Relaxed surfaces of Ru3Sr7O13 (P4/mmm)

Miller indices refer to the conventional cell with roughly a = 3.9 Å, c = 21.6 Å. A slab's termination, or an adsorbate's site, needn't be the most stable one. Unless it was free, the lattice is the bulk crystal's, which may come from another functional.

A (001) slab (13 O, 3 Ru and 7 Sr atoms, net moment 6 μB), relaxed in r2SCAN with the first 9 atoms held:
23
Lattice="3.8775 0 0 0 3.8775 0 0 0 34.7583" pbc="T T F"
O 1.939 1.939 14.051
Sr 0 0 14.254
O 1.939 0 16.115
O 0 1.939 16.115
Ru 1.939 1.939 16.105
Sr 0 0 17.996
O 1.939 1.939 18.154
O 0 0 20.555
Sr 1.939 1.939 20.555
O 0 0 7.708
Sr 1.939 1.939 7.926
Ru 0 0 9.739
O 1.939 0 9.734
O 0 1.939 9.734
Sr 1.939 1.939 11.62
O 0 0 11.807
O 1.939 1.939 22.959
Sr 0 0 23.107
O 1.939 0 25.016
O 0 1.939 25.016
Ru 1.939 1.939 25.022
Sr 0 0 26.828
O 1.939 1.939 27.053

A (001) slab (13 O, 3 Ru and 7 Sr atoms, net moment 6 μB), relaxed in r2SCAN with the first 12 atoms held:
23
Lattice="3.8775 0 0 0 3.8775 0 0 0 34.5975" pbc="T T F"
O 1.939 0 12.14
O 0 1.939 12.14
Ru 1.939 1.939 12.15
Sr 0 0 14.001
O 1.939 1.939 14.204
O 0 0 16.444
Sr 1.939 1.939 16.641
Ru 0 0 18.499
O 1.939 0 18.499
O 0 1.939 18.499
Sr 1.939 1.939 20.358
O 0 0 20.555
Sr 1.939 1.939 7.736
O 0 0 7.818
O 1.939 1.939 10.088
Sr 0 0 10.267
O 1.939 1.939 22.801
Sr 0 0 22.989
O 1.939 0 24.874
O 0 1.939 24.874
Ru 1.939 1.939 24.87
Sr 0 0 26.683
O 1.939 1.939 26.902
